Relaxed surfaces of BaN3Zr2 (P-3m1)

Miller indices refer to the conventional cell with roughly a = 3.4 Å, c = 8.9 Å. A slab's termination, or an adsorbate's site, needn't be the most stable one. Unless it was free, the lattice is the bulk crystal's, which may come from another functional.

A (01-12) slab (5 Ba, 15 N and 10 Zr atoms), relaxed in r2SCAN:
30
Lattice="3.3349 0 0 0 10.7518 0 0 0 26.1809" pbc="T T F"
Ba 0 10.589 7.948
N 1.667 2.334 8.041
Zr 0 3.624 8.297
N 1.667 5.401 8.382
Zr 0 6.963 8.549
N 1.667 8.392 8.495
N 0 3.776 10.387
Ba 1.667 1.446 10.638
Zr 1.667 5.182 10.661
N 0 6.893 10.651
Zr 1.667 8.655 10.734
N 0 10.019 10.886
N 1.667 5.397 12.821
Zr 0 6.807 13.018
Ba 0 3.103 13.09
N 1.667 8.479 13.09
Zr 0 10.151 13.163
N 1.667 0.809 13.36
N 0 6.939 15.295
Zr 1.667 8.303 15.447
Zr 1.667 1.024 15.52
Ba 1.667 4.76 15.543
N 0 10.065 15.53
N 0 2.43 15.794
Zr 0 9.995 17.632
N 1.667 8.566 17.686
N 1.667 0.805 17.798
Zr 0 2.582 17.884
N 1.667 3.873 18.14
Ba 0 6.369 18.233

A (01-12) slab with Ba2N2 beyond the crystal's formula (10 Ba, 26 N and 16 Zr atoms), relaxed in r2SCAN:
52
Lattice="3.3349 0 0 0 21.5036 0 0 0 27.9796" pbc="T T F"
Ba 0 19.114 7.102
N 1.667 20.055 8.527
Ba 1.667 1.161 9.583
Ba 1.667 12.219 9.951
N 0 3.778 10.052
N 0 14.782 10.175
Zr 1.667 5.068 10.276
N 0 6.888 10.31
Zr 1.667 8.476 10.436
N 0 9.921 10.414
Zr 1.667 16.061 10.45
Zr 1.667 19.456 10.433
N 0 17.879 10.609
N 0 20.943 10.92
N 1.667 5.275 12.376
N 1.667 8.427 12.51
Zr 0 6.69 12.591
Zr 0 10.214 12.623
N 1.667 16.199 12.554
Ba 0 2.97 12.675
Ba 0 13.844 12.71
N 1.667 11.56 12.831
Zr 0 17.633 12.821
N 1.667 19.284 13.046
Zr 0 20.944 12.958
N 1.667 0.819 13.287
N 0 6.939 14.693
N 0 9.977 14.933
Zr 1.667 8.317 15.022
N 0 17.702 15.149
Zr 1.667 11.628 15.159
Ba 1.667 4.788 15.305
Ba 1.667 15.418 15.27
Zr 1.667 1.068 15.389
N 0 13.062 15.425
Zr 1.667 19.047 15.357
N 0 20.835 15.469
N 0 2.483 15.603
N 1.667 8.318 17.06
N 1.667 11.383 17.371
Zr 0 9.806 17.546
Zr 0 13.2 17.53
Zr 0 20.786 17.543
N 1.667 19.341 17.566
N 1.667 0.869 17.67
Zr 0 2.69 17.704
N 1.667 14.479 17.804
N 1.667 3.98 17.928
Ba 0 17.042 18.028
Ba 0 6.597 18.396
N 0 9.206 19.453
Ba 1.667 10.148 20.877

A (01-12) slab with N6Zr4 beyond the crystal's formula (8 Ba, 30 N and 20 Zr atoms), relaxed in r2SCAN:
58
Lattice="3.3349 0 0 0 21.5036 0 0 0 26.1809" pbc="T T F"
N 1.667 2.691 7.932
Ba 0 10.687 7.907
N 1.667 13.117 8.027
Zr 0 3.825 8.15
Zr 0 14.427 8.293
N 1.667 5.608 8.375
N 1.667 16.152 8.411
Zr 0 7.085 8.539
N 1.667 8.538 8.496
Zr 0 17.803 8.574
N 1.667 19.061 8.716
Ba 1.667 1.296 10.02
N 0 3.79 10.328
N 0 14.549 10.388
Zr 1.667 5.184 10.594
N 0 6.948 10.646
Ba 1.667 12.245 10.622
Zr 1.667 8.71 10.715
Zr 1.667 15.94 10.661
N 0 17.65 10.708
Zr 1.667 19.405 10.765
N 0 10.067 10.89
N 0 20.737 11.035
N 1.667 5.382 12.785
N 1.667 16.143 12.831
Zr 0 6.77 12.998
N 1.667 8.494 13.039
Ba 0 3.103 13.09
Zr 0 10.174 13.13
Ba 0 13.855 13.09
Zr 0 17.536 13.051
N 1.667 19.216 13.142
Zr 0 20.94 13.183
N 1.667 0.824 13.396
N 1.667 11.567 13.35
N 0 6.973 15.146
N 0 17.643 15.291
Zr 1.667 8.305 15.416
N 0 10.06 15.472
Zr 1.667 11.77 15.52
Zr 1.667 19 15.466
N 0 20.762 15.535
Zr 1.667 1.023 15.587
Ba 1.667 15.465 15.559
N 0 13.161 15.793
N 0 2.416 15.853
Ba 1.667 4.91 16.16
N 1.667 8.649 17.465
Zr 0 9.907 17.607
Zr 0 20.625 17.642
N 1.667 19.172 17.685
N 1.667 0.599 17.806
N 1.667 11.558 17.77
Zr 0 13.283 17.888
Zr 0 2.382 18.031
N 1.667 3.515 18.249
N 1.667 14.593 18.153
Ba 0 17.023 18.274

A (01-12) slab with N6Zr4 beyond the crystal's formula (8 Ba, 30 N and 20 Zr atoms), relaxed in r2SCAN:
58
Lattice="3.3349 0 0 0 21.5036 0 0 0 28.6169" pbc="T T F"
N 1.667 2.719 8.03
Zr 0 3.868 8.237
N 1.667 5.656 8.482
Zr 0 7.213 8.641
N 1.667 8.52 8.776
Ba 1.667 1.284 10.115
Ba 1.667 12.253 10.145
N 0 3.866 10.392
N 0 14.557 10.395
Zr 1.667 5.239 10.666
Zr 1.667 15.893 10.681
N 0 17.631 10.748
N 0 7.02 10.764
Zr 1.667 8.793 10.807
Zr 1.667 19.204 10.912
N 0 20.619 10.885
N 0 10.14 11.078
N 1.667 5.441 12.849
N 1.667 16.037 12.775
Ba 0 3.034 13.032
Ba 0 13.782 13.045
Zr 0 17.44 13.022
N 1.667 19.163 13.02
Zr 0 6.83 13.083
Zr 0 20.93 13.082
N 1.667 8.523 13.199
Zr 0 10.23 13.227
N 1.667 0.793 13.281
N 1.667 11.593 13.411
N 0 17.669 15.206
N 0 6.965 15.336
Zr 1.667 19.031 15.389
N 0 20.738 15.417
Zr 1.667 0.928 15.534
Zr 1.667 8.331 15.535
Ba 1.667 4.724 15.585
N 0 10.099 15.597
Zr 1.667 11.822 15.595
Ba 1.667 15.48 15.572
N 0 2.317 15.768
N 0 13.224 15.841
N 1.667 19.122 17.538
N 1.667 8.642 17.732
Zr 0 10.057 17.705
Zr 0 20.468 17.81
N 1.667 0.738 17.852
N 1.667 11.631 17.868
Zr 0 13.369 17.936
Zr 0 2.519 17.951
N 1.667 3.891 18.225
N 1.667 14.704 18.222
Ba 0 6.474 18.502
Ba 0 17.009 18.472
N 0 20.742 19.841
Zr 1.667 0.545 19.976
N 0 2.102 20.135
Zr 1.667 3.89 20.38
N 0 5.039 20.587
